Relaxed structures: Pm-3m NbRh3(110) on Ia-3 Y2O3(110)

4 cells of NbRh3(110) on 1 of Y2O3(110), with [1-1-2] along [1-1-1]; the film is strained by −3.0% and −3.0% in the plane and +2.5% along its normal. The learned potential PET-MAD placed the film on the substrate, for up to three pairs of terminations. DFT then relaxed up to 6 Å on each side of the interface, with the rest of the substrate held and the rest of the film rigid, and the same atoms of each slab alone.

The interface (20 Nb, 60 O, 60 Rh and 40 Y atoms), relaxed in r2SCAN+rVV10:
180
Lattice="9.167 0 0 -3.0557 8.6428 0 0 0 44.8" pbc="T T F"
O 3.828 2.338 6.715
O 0.858 4.26 6.652
Y 4.315 0.217 6.841
O 6.652 5.924 6.87
O 2.449 6.985 6.913
Y 1.542 2.227 7.02
Y 4.61 6.529 7.047
O -0.659 1.963 7.222
Y -1.24 4.171 7.194
O 2.268 0.02 7.259
Y 1.724 5.346 8.361
O 4.039 5.229 8.638
O 5.252 7.834 8.596
O 5.252 0.819 8.66
Y -1.715 7.266 8.671
Y 4.409 2.998 8.751
O 2.087 3.108 8.938
O 6.603 3.384 8.893
O -0.465 5.402 8.894
Y 7.477 1.26 8.998
O -0.732 8.544 10.308
O 2.057 6.441 10.383
Y 4.379 6.633 10.428
O -0.462 2.312 10.574
Y -1.515 4.332 10.646
Y 4.58 0.002 10.661
O 6.586 6.342 10.709
Y 1.736 2.026 10.878
O 4.054 2.213 10.879
O 6.852 0.077 10.97
O 6.584 3.242 12.347
Y -1.329 7.422 12.268
O -0.473 5.26 12.428
O 4.05 5.587 12.356
Y 7.838 1.361 12.511
Y 1.726 5.683 12.511
O 2.061 3.468 12.594
O 0.862 0.806 12.675
O 0.861 7.841 12.666
Y 4.385 3.381 12.754
Y 7.441 4.462 14.139
O -2.329 6.713 14.144
O 3.917 8.638 14.063
O 3.783 1.839 14.301
Y 1.528 2.161 14.382
Y 4.583 6.482 14.382
O -0.727 2.482 14.464
O 2.329 6.251 14.62
Y 1.726 8.502 14.625
O 5.25 4.326 14.701
Y 7.838 0.94 16.01
O 2.194 3.515 16.09
O -0.862 5.123 16.098
O 0.994 0.853 16.171
Y 4.385 2.96 16.253
Y -1.726 7.282 16.253
O 0.473 7.704 16.336
O 5.638 1.08 16.417
O 5.117 7.377 16.409
Y 1.329 5.542 16.497
O 5.385 4.231 17.805
O 8.173 2.119 17.887
Y 1.329 2.301 17.881
O 2.583 6.624 18.043
Y 4.583 0 18.125
Y -1.528 4.321 18.125
O 3.529 2.018 18.206
O 0.727 4.412 18.444
Y 4.782 6.342 18.368
O -2.061 6.524 18.363
O 1.004 1.254 19.816
Y 4.781 3.092 19.763
O 5.634 0.928 19.931
O 0.471 7.573 19.853
Y 7.832 1.339 19.965
Y 1.725 5.691 20.008
O 6.976 3.521 20.127
O 3.903 5.118 20.148
O 5.113 7.778 20.079
Y -1.738 7.705 20.23
O 3.781 2.345 21.625
O 0.859 4.363 21.612
Y 4.372 0.132 21.657
Y 1.534 2.183 21.829
O 6.838 6.222 21.828
Y 4.55 6.427 21.898
O 2.319 6.838 21.945
O 8.493 1.865 22.038
Y -1.365 4.19 22.074
O 2.183 0.026 22.188
O 3.862 5.032 23.389
O 6.534 3.191 23.467
Y 1.697 5.341 23.541
Y 4.408 3.011 23.715
Y -1.706 7.397 23.72
O 5.199 0.693 23.764
O 5.151 7.603 23.788
Y 7.483 1.202 23.869
O 1.968 2.993 23.873
O -0.649 5.377 23.938
Nb 4.889 0.444 25.74
Nb 1.814 2.68 25.797
Nb -1.146 4.827 25.826
Rh 0.409 7.035 25.815
Nb 4.872 7.052 25.763
Rh 0.365 0.602 25.875
Rh 6.486 2.792 25.888
Rh 3.432 4.951 25.852
Rh 7.198 0.545 27.014
Rh 4.137 2.684 26.974
Rh -1.963 7.013 26.96
Rh 2.649 0.538 27.086
Rh 1.119 4.859 27.076
Rh -0.41 2.715 27.154
Rh 5.692 4.907 27.154
Rh 2.644 7.05 27.155
Rh 4.933 0.581 28.54
Nb 6.443 2.735 28.53
Rh -1.173 4.905 28.545
Nb 3.42 4.869 28.524
Rh 4.951 7.067 28.536
Nb 0.361 0.557 28.587
Rh 1.894 2.716 28.563
Nb 0.347 7.056 28.558
Rh 2.657 0.573 29.941
Rh 7.231 0.578 29.928
Rh -0.408 2.738 29.939
Rh 4.179 2.732 29.939
Rh 1.124 4.894 29.933
Rh 5.708 4.901 29.943
Rh -1.934 7.055 29.938
Rh 2.654 7.058 29.932
Rh 0.361 0.577 31.324
Nb 4.944 0.577 31.324
Nb 1.889 2.737 31.324
Rh 6.472 2.737 31.324
Nb -1.167 4.898 31.324
Rh 3.417 4.898 31.324
Rh 0.361 7.059 31.324
Nb 4.944 7.059 31.324
Rh 2.653 0.577 32.723
Rh 7.236 0.577 32.723
Rh -0.403 2.737 32.723
Rh 4.181 2.737 32.723
Rh 1.125 4.898 32.723
Rh 5.708 4.898 32.723
Rh -1.931 7.059 32.723
Rh 2.653 7.059 32.723
Nb 0.36 0.576 34.12
Rh 4.944 0.576 34.084
Rh 1.888 2.737 34.084
Nb 6.472 2.737 34.12
Rh -1.168 4.897 34.084
Nb 3.416 4.897 34.12
Nb 0.36 7.058 34.12
Rh 4.944 7.058 34.084
Rh 2.654 0.579 35.473
Rh 7.235 0.572 35.475
Rh -0.401 2.739 35.473
Rh 4.18 2.733 35.475
Rh 1.124 4.894 35.475
Rh 5.71 4.9 35.473
Rh -1.932 7.054 35.475
Rh 2.654 7.061 35.473
Rh 0.362 0.576 36.813
Rh 6.473 2.737 36.813
Rh 3.418 4.897 36.813
Rh 0.362 7.058 36.813
Nb 4.944 0.574 36.936
Nb 1.889 2.734 36.936
Nb -1.167 4.895 36.936
Nb 4.944 7.056 36.936
Rh 2.659 0.579 38.161
Rh 7.232 0.567 38.162
Rh -0.397 2.74 38.161
Rh 4.176 2.728 38.162
Rh 1.121 4.889 38.162
Rh 5.714 4.901 38.161
Rh -1.935 7.05 38.162
Rh 2.659 7.061 38.161

The strained slab of Pm-3m NbRh3(110) alone (20 Nb and 60 Rh atoms), relaxed in r2SCAN+rVV10:
80
Lattice="9.167 0 0 -3.0557 8.6428 0 0 0 25.6" pbc="T T F"
Rh 0.36 0.587 6.603
Rh 6.471 2.748 6.603
Rh 3.416 4.908 6.603
Rh 0.36 7.069 6.603
Nb 4.944 0.587 6.729
Nb 1.888 2.748 6.729
Nb -1.168 4.908 6.729
Nb 4.944 7.069 6.729
Rh 2.65 0.584 7.86
Rh 7.237 0.59 7.859
Rh -0.405 2.745 7.86
Rh 4.181 2.75 7.859
Rh 1.126 4.911 7.859
Rh 5.706 4.906 7.86
Rh -1.93 7.072 7.859
Rh 2.65 7.067 7.86
Rh 4.944 0.587 9.296
Rh 1.888 2.748 9.296
Rh -1.168 4.909 9.296
Rh 4.944 7.069 9.296
Nb 0.36 0.587 9.355
Nb 6.472 2.748 9.355
Nb 3.416 4.909 9.355
Nb 0.36 7.069 9.355
Rh 2.655 0.592 10.734
Rh 7.232 0.582 10.734
Rh 4.176 2.743 10.734
Rh -0.4 2.753 10.734
Rh 1.121 4.904 10.734
Rh 5.711 4.914 10.734
Rh -1.935 7.064 10.734
Rh 2.655 7.074 10.734
Rh 0.36 0.587 12.128
Nb 4.944 0.587 12.128
Nb 1.888 2.748 12.128
Rh 6.472 2.748 12.128
Nb -1.168 4.909 12.128
Rh 3.416 4.909 12.128
Rh 0.36 7.069 12.128
Nb 4.944 7.069 12.128
Rh 2.652 0.587 13.527
Rh 7.236 0.587 13.527
Rh -0.404 2.748 13.527
Rh 4.18 2.748 13.527
Rh 1.124 4.909 13.527
Rh 5.708 4.909 13.527
Rh -1.931 7.069 13.527
Rh 2.652 7.069 13.527
Nb 0.36 0.587 14.924
Rh 4.943 0.587 14.888
Rh 1.887 2.747 14.888
Nb 6.471 2.747 14.924
Rh -1.168 4.908 14.888
Nb 3.416 4.908 14.924
Nb 0.36 7.069 14.924
Rh 4.943 7.069 14.888
Rh 2.654 0.589 16.277
Rh 7.235 0.583 16.279
Rh -0.402 2.75 16.277
Rh 4.179 2.744 16.279
Rh 1.123 4.904 16.279
Rh 5.709 4.911 16.277
Rh -1.933 7.065 16.279
Rh 2.654 7.071 16.277
Rh 0.361 0.587 17.617
Rh 6.473 2.747 17.617
Rh 3.417 4.908 17.617
Rh 0.361 7.069 17.617
Nb 4.943 0.584 17.74
Nb 1.888 2.745 17.74
Nb -1.168 4.906 17.74
Nb 4.943 7.066 17.74
Rh 2.658 0.59 18.966
Rh 7.231 0.578 18.966
Rh 4.176 2.739 18.966
Rh -0.398 2.75 18.966
Rh 1.12 4.899 18.966
Rh 5.714 4.911 18.966
Rh -1.936 7.06 18.966
Rh 2.658 7.072 18.966

The interface (20 Nb, 60 O, 60 Rh and 40 Y atoms), relaxed in r2SCAN+rVV10:
180
Lattice="9.167 0 0 -3.0557 8.6428 0 0 0 44.8" pbc="T T F"
O 5.155 0.825 6.764
Y 1.737 5.123 6.811
O 5.423 8.007 6.778
O 3.927 5.138 6.851
Y 4.38 2.929 7.012
O -0.431 5.522 6.974
Y -1.753 7.263 7.026
O 2.05 3.072 7.098
Y 7.308 1.183 7.185
O 6.492 3.27 7.16
Y 4.395 6.605 8.39
O -0.757 8.548 8.39
O 2.039 6.404 8.521
Y -1.496 4.283 8.641
O -0.489 2.272 8.675
Y 1.501 8.625 8.707
O 6.604 6.33 8.796
O 6.793 0.095 9.043
Y 1.686 2.013 8.993
O 4.019 2.173 9.036
O 4.067 5.609 10.433
Y -1.328 7.403 10.406
O 6.594 3.25 10.454
O -0.473 5.261 10.538
Y 7.82 1.367 10.617
Y 1.728 5.679 10.637
O 2.052 3.471 10.703
O 0.85 0.788 10.792
O 0.835 7.836 10.779
Y 4.398 3.394 10.858
Y 7.441 4.462 12.243
O -2.329 6.713 12.248
O 3.917 8.638 12.167
O 3.783 1.839 12.405
Y 1.528 2.161 12.486
Y 4.583 6.482 12.486
O -0.727 2.482 12.567
O 2.329 6.251 12.724
Y 1.726 8.502 12.729
O 5.25 4.326 12.805
Y 7.838 0.94 14.114
O 2.194 3.515 14.193
O -0.862 5.123 14.202
O 0.994 0.853 14.275
Y 4.385 2.96 14.357
Y -1.726 7.282 14.357
O 0.473 7.704 14.44
O 5.638 1.08 14.521
O 5.117 7.377 14.513
Y 1.329 5.542 14.601
O 5.385 4.231 15.909
O 8.173 2.119 15.991
Y 1.329 2.301 15.985
O 2.583 6.624 16.147
Y 4.583 0 16.229
Y -1.528 4.321 16.229
O 3.529 2.018 16.31
O 0.727 4.412 16.548
Y 4.782 6.342 16.472
O -2.061 6.524 16.466
O 0.994 1.265 17.944
Y 4.782 3.101 17.857
O 0.473 7.563 17.936
O 5.638 0.939 18.017
Y 7.838 1.361 18.1
Y 1.726 5.683 18.1
O 5.117 7.789 18.182
O 6.973 3.52 18.255
O 3.917 5.128 18.264
Y -1.726 7.703 18.343
Y 4.379 0.141 19.739
O 3.785 2.394 19.718
O 0.866 4.324 19.655
Y 1.532 2.169 19.947
O 6.84 6.17 19.89
Y 4.584 6.486 19.979
O 2.324 6.808 20.073
O 8.447 1.918 20.2
Y -1.319 4.191 20.199
O 2.198 0.017 20.308
Y 1.717 5.258 21.627
O 5.182 0.793 21.731
O 5.266 7.799 21.705
Y 4.414 3.014 21.802
O 4.032 5.205 21.766
O 6.622 3.371 21.899
Y -1.706 7.303 21.86
Y 7.387 1.173 22.037
O 2.051 3.058 21.957
O -0.482 5.417 21.982
Y 4.444 6.581 23.529
O -0.809 8.543 23.528
O 1.985 6.263 23.644
O -0.621 2.103 23.711
Y -1.496 4.322 23.689
Y 4.555 0.018 23.842
O 6.723 6.435 23.834
O 6.829 0.07 23.926
Y 1.675 2.071 23.886
O 4.089 2.376 23.872
Nb 7.741 1.157 25.538
Nb -1.537 7.577 25.468
Rh 5.988 5.374 25.636
Nb 1.642 5.577 25.559
Nb 4.565 3.193 25.662
Rh 0.068 3.362 25.746
Rh 3.204 7.652 25.93
Rh 3.057 1.047 26.028
Rh 6.912 3.256 26.934
Rh -0.774 5.513 26.863
Rh 0.731 1.133 26.971
Rh 5.397 1.147 27.031
Rh 2.334 3.321 26.961
Rh 0.839 7.521 26.97
Rh 5.483 7.592 27.002
Rh 3.823 5.432 27.067
Rh 7.674 1.114 28.419
Nb 0.017 3.29 28.415
Rh 4.622 3.28 28.439
Rh 1.528 5.427 28.44
Nb 6.165 5.438 28.377
Rh -1.459 7.623 28.409
Nb 3.1 1.133 28.526
Nb 3.086 7.58 28.477
Rh 0.79 1.128 29.829
Rh 2.321 3.285 29.835
Rh 6.915 3.278 29.825
Rh 3.858 5.434 29.836
Rh -0.74 5.45 29.829
Rh 0.8 7.594 29.844
Rh 5.399 7.595 29.826
Rh 5.391 1.124 29.85
Rh 3.091 1.119 31.216
Nb 7.674 1.119 31.216
Rh 0.035 3.279 31.216
Nb 4.619 3.279 31.216
Nb 1.563 5.44 31.216
Rh 6.147 5.44 31.216
Nb -1.493 7.601 31.216
Rh 3.091 7.601 31.216
Rh 0.799 1.119 32.615
Rh 5.382 1.119 32.615
Rh 2.327 3.279 32.615
Rh 6.91 3.279 32.615
Rh -0.729 5.44 32.615
Rh 3.855 5.44 32.615
Rh 0.799 7.601 32.615
Rh 5.382 7.601 32.615
Nb 3.09 1.118 34.012
Rh 7.673 1.118 33.976
Nb 0.035 3.279 34.012
Rh 4.618 3.279 33.976
Rh 1.562 5.439 33.976
Nb 6.146 5.439 34.012
Rh -1.494 7.6 33.976
Nb 3.09 7.6 34.012
Rh 0.798 1.114 35.367
Rh 5.384 1.121 35.365
Rh 2.328 3.281 35.365
Rh 6.909 3.275 35.367
Rh -0.727 5.442 35.365
Rh 3.854 5.436 35.367
Rh 0.798 7.596 35.367
Rh 5.384 7.603 35.365
Rh 3.092 1.118 36.705
Rh 0.036 3.279 36.705
Rh 6.148 5.44 36.705
Rh 3.092 7.6 36.705
Nb 7.674 1.116 36.828
Nb 4.618 3.276 36.828
Nb 1.563 5.437 36.828
Nb -1.493 7.598 36.828
Rh 0.795 1.11 38.054
Rh 5.389 1.121 38.053
Rh 2.333 3.282 38.053
Rh 6.906 3.27 38.054
Rh -0.723 5.443 38.053
Rh 3.85 5.431 38.054
Rh 0.795 7.592 38.054
Rh 5.389 7.603 38.053

The interface (20 Nb, 60 O, 60 Rh and 40 Y atoms), relaxed in r2SCAN+rVV10:
180
Lattice="9.167 0 0 -3.0557 8.6428 0 0 0 44.8" pbc="T T F"
O 0.858 4.26 6.631
O 3.828 2.338 6.694
Y 4.315 0.217 6.82
O 6.652 5.924 6.849
O 2.449 6.985 6.892
Y 1.542 2.227 6.999
Y 4.61 6.529 7.026
O 2.268 0.02 7.238
O -0.659 1.963 7.201
Y -1.24 4.171 7.173
Y 1.724 5.346 8.34
O 5.252 0.819 8.639
O 4.039 5.229 8.617
O 5.252 7.834 8.575
Y 4.409 2.998 8.73
Y -1.715 7.266 8.65
O 2.087 3.108 8.916
O 6.603 3.384 8.872
O -0.465 5.402 8.873
Y 7.477 1.26 8.977
O -0.732 8.544 10.287
O 2.057 6.441 10.361
Y 4.379 6.633 10.407
Y 4.58 0.002 10.64
O -0.462 2.312 10.553
Y -1.515 4.332 10.625
O 6.586 6.342 10.688
O 6.852 0.077 10.949
Y 1.736 2.026 10.857
O 4.054 2.213 10.857
Y -1.329 7.422 12.247
O 6.584 3.242 12.326
O 4.05 5.587 12.334
O -0.473 5.26 12.407
Y 7.838 1.361 12.49
Y 1.726 5.683 12.49
O 2.061 3.468 12.572
O 0.861 7.841 12.645
O 0.862 0.806 12.654
Y 4.385 3.381 12.733
O 3.917 8.638 14.042
Y 7.441 4.462 14.118
O -2.329 6.713 14.123
O 3.783 1.839 14.28
Y 1.528 2.161 14.361
O -0.727 2.482 14.442
Y 4.583 6.482 14.361
O 2.329 6.251 14.599
Y 1.726 8.502 14.604
O 5.25 4.326 14.68
Y 7.838 0.94 15.989
O 0.994 0.853 16.15
O 2.194 3.515 16.068
O -0.862 5.123 16.077
Y 4.385 2.96 16.232
Y -1.726 7.282 16.232
O 0.473 7.704 16.315
O 5.638 1.08 16.396
O 5.117 7.377 16.388
Y 1.329 5.542 16.476
O 5.385 4.231 17.784
O 8.173 2.119 17.866
Y 1.329 2.301 17.86
O 2.583 6.624 18.022
Y 4.583 0 18.103
Y -1.528 4.321 18.103
O 3.529 2.018 18.185
Y 4.782 6.342 18.347
O -2.061 6.524 18.341
O 0.727 4.412 18.423
Y 4.785 3.092 19.732
O 0.999 1.242 19.797
O 0.469 7.561 19.82
O 5.635 0.921 19.905
Y 7.832 1.343 19.942
Y 1.73 5.682 19.978
O 6.972 3.518 20.117
O 3.909 5.112 20.138
O 5.104 7.775 20.065
Y -1.741 7.695 20.2
O 0.879 4.314 21.542
Y 4.38 0.114 21.636
O 3.781 2.358 21.582
Y 1.531 2.158 21.834
O 6.816 6.168 21.751
Y 4.553 6.434 21.901
O 2.319 6.792 21.932
O 8.455 1.909 22.015
Y -1.336 4.179 22.092
O 2.186 0 22.176
Y 1.693 5.244 23.474
O 5.237 0.789 23.609
O 3.968 5.116 23.587
Y -1.747 7.312 23.625
O 5.252 7.768 23.572
Y 4.379 2.946 23.671
O 6.6 3.289 23.657
O -0.5 5.504 23.733
Y 7.404 1.124 23.758
O 2.046 3.015 23.804
Rh 3.844 5.369 25.725
Rh 5.275 1.034 25.817
Rh 0.745 1.096 25.837
Rh 2.224 3.208 25.848
Rh 6.819 3.27 25.767
Rh -0.723 5.389 25.794
Rh 0.73 7.587 25.844
Rh 5.286 7.59 25.76
Nb 1.53 5.387 27.041
Nb -1.57 7.558 27.038
Nb 7.596 1.094 27.056
Nb 4.544 3.237 27.06
Rh 3.01 1.071 27.221
Rh -0.056 3.236 27.206
Rh 6.095 5.409 27.175
Rh 3.028 7.53 27.183
Rh 5.319 1.079 28.517
Rh 2.26 3.242 28.543
Rh 6.833 3.232 28.516
Rh -0.788 5.406 28.532
Rh 3.787 5.387 28.507
Rh 0.73 7.548 28.539
Rh 5.321 7.569 28.508
Rh 0.723 1.072 28.551
Nb 3.027 1.075 29.888
Rh 7.595 1.073 29.904
Nb -0.046 3.239 29.881
Rh 4.552 3.235 29.899
Rh 1.498 5.39 29.904
Nb 6.077 5.397 29.863
Nb 3.029 7.546 29.872
Rh -1.564 7.553 29.907
Rh 0.726 1.069 31.298
Rh 5.31 1.069 31.298
Rh 2.254 3.229 31.298
Rh 6.838 3.229 31.298
Rh -0.801 5.39 31.298
Rh 3.782 5.39 31.298
Rh 0.726 7.551 31.298
Rh 5.31 7.551 31.298
Rh 3.018 1.069 32.697
Nb 7.602 1.069 32.697
Rh -0.038 3.229 32.697
Nb 4.546 3.229 32.697
Nb 1.49 5.39 32.697
Rh 6.074 5.39 32.697
Nb -1.565 7.551 32.697
Rh 3.018 7.551 32.697
Rh 0.725 1.066 34.09
Rh 5.31 1.069 34.092
Rh 2.255 3.23 34.092
Rh 6.836 3.227 34.09
Rh -0.801 5.39 34.092
Rh 3.781 5.388 34.09
Rh 0.725 7.548 34.09
Rh 5.31 7.551 34.092
Nb 3.018 1.068 35.477
Rh 7.6 1.067 35.515
Nb -0.038 3.229 35.477
Rh 4.545 3.228 35.515
Rh 1.489 5.389 35.515
Nb 6.074 5.389 35.477
Rh -1.567 7.549 35.515
Nb 3.018 7.55 35.477
Rh 0.721 1.059 36.93
Rh 5.314 1.073 36.927
Rh 2.258 3.234 36.927
Rh 6.832 3.22 36.93
Rh -0.798 5.394 36.927
Rh 3.776 5.38 36.93
Rh 0.721 7.541 36.93
Rh 5.314 7.555 36.927
Nb 7.603 1.067 38.118
Nb 4.547 3.227 38.118
Nb 1.491 5.388 38.118
Nb -1.564 7.549 38.118
Rh 3.016 1.068 38.189
Rh -0.04 3.228 38.189
Rh 6.072 5.389 38.189
Rh 3.016 7.55 38.189

The strained slab of Pm-3m NbRh3(110) alone (20 Nb and 60 Rh atoms), relaxed in r2SCAN+rVV10:
80
Lattice="9.167 0 0 -3.0557 8.6428 0 0 0 25.6" pbc="T T F"
Rh 0.696 1.024 6.632
Rh 5.298 1.05 6.632
Rh 2.242 3.211 6.632
Rh 6.807 3.185 6.632
Rh 3.751 5.346 6.632
Rh -0.813 5.372 6.632
Rh 0.696 7.507 6.632
Rh 5.298 7.532 6.632
Nb 7.58 1.038 7.83
Nb 4.524 3.198 7.831
Nb 1.469 5.359 7.83
Nb -1.587 7.519 7.831
Rh 2.997 1.038 7.964
Rh -0.059 3.198 7.964
Rh 6.052 5.359 7.964
Rh 2.997 7.519 7.964
Rh 0.7 1.031 9.317
Rh 5.293 1.044 9.317
Rh 2.237 3.205 9.318
Rh 6.812 3.192 9.317
Rh -0.818 5.365 9.317
Rh 3.756 5.353 9.317
Rh 0.7 7.513 9.317
Rh 5.293 7.526 9.317
Nb 2.997 1.038 10.667
Rh 7.58 1.038 10.689
Nb -0.059 3.199 10.667
Rh 4.525 3.198 10.689
Rh 1.469 5.359 10.689
Nb 6.052 5.359 10.667
Rh -1.587 7.52 10.689
Nb 2.997 7.52 10.667
Rh 0.705 1.038 12.075
Rh 5.288 1.038 12.075
Rh 2.233 3.199 12.075
Rh 6.816 3.199 12.075
Rh -0.823 5.359 12.075
Rh 3.761 5.359 12.075
Rh 0.705 7.52 12.075
Rh 5.288 7.52 12.075
Rh 2.997 1.038 13.474
Nb 7.58 1.038 13.474
Rh -0.059 3.199 13.474
Nb 4.524 3.199 13.474
Nb 1.469 5.359 13.474
Rh 6.052 5.359 13.474
Nb -1.587 7.52 13.474
Rh 2.997 7.52 13.474
Rh 0.704 1.035 14.867
Rh 5.289 1.038 14.869
Rh 2.233 3.199 14.869
Rh 6.815 3.196 14.867
Rh -0.823 5.359 14.869
Rh 3.759 5.357 14.867
Rh 0.703 7.517 14.867
Rh 5.289 7.52 14.869
Nb 2.997 1.037 16.253
Rh 7.579 1.036 16.292
Nb -0.059 3.198 16.253
Rh 4.523 3.197 16.292
Rh 1.468 5.358 16.292
Nb 6.052 5.359 16.253
Rh -1.588 7.518 16.292
Nb 2.997 7.519 16.253
Rh 0.699 1.028 17.706
Rh 5.292 1.042 17.704
Rh 2.237 3.203 17.704
Rh 6.811 3.189 17.706
Rh 3.755 5.349 17.706
Rh -0.819 5.364 17.704
Rh 0.699 7.51 17.706
Rh 5.292 7.524 17.704
Nb 7.581 1.036 18.895
Nb 4.526 3.196 18.895
Nb 1.47 5.357 18.895
Nb -1.586 7.518 18.895
Rh 2.995 1.037 18.966
Rh -0.061 3.197 18.966
Rh 6.05 5.358 18.966
Rh 2.995 7.519 18.966
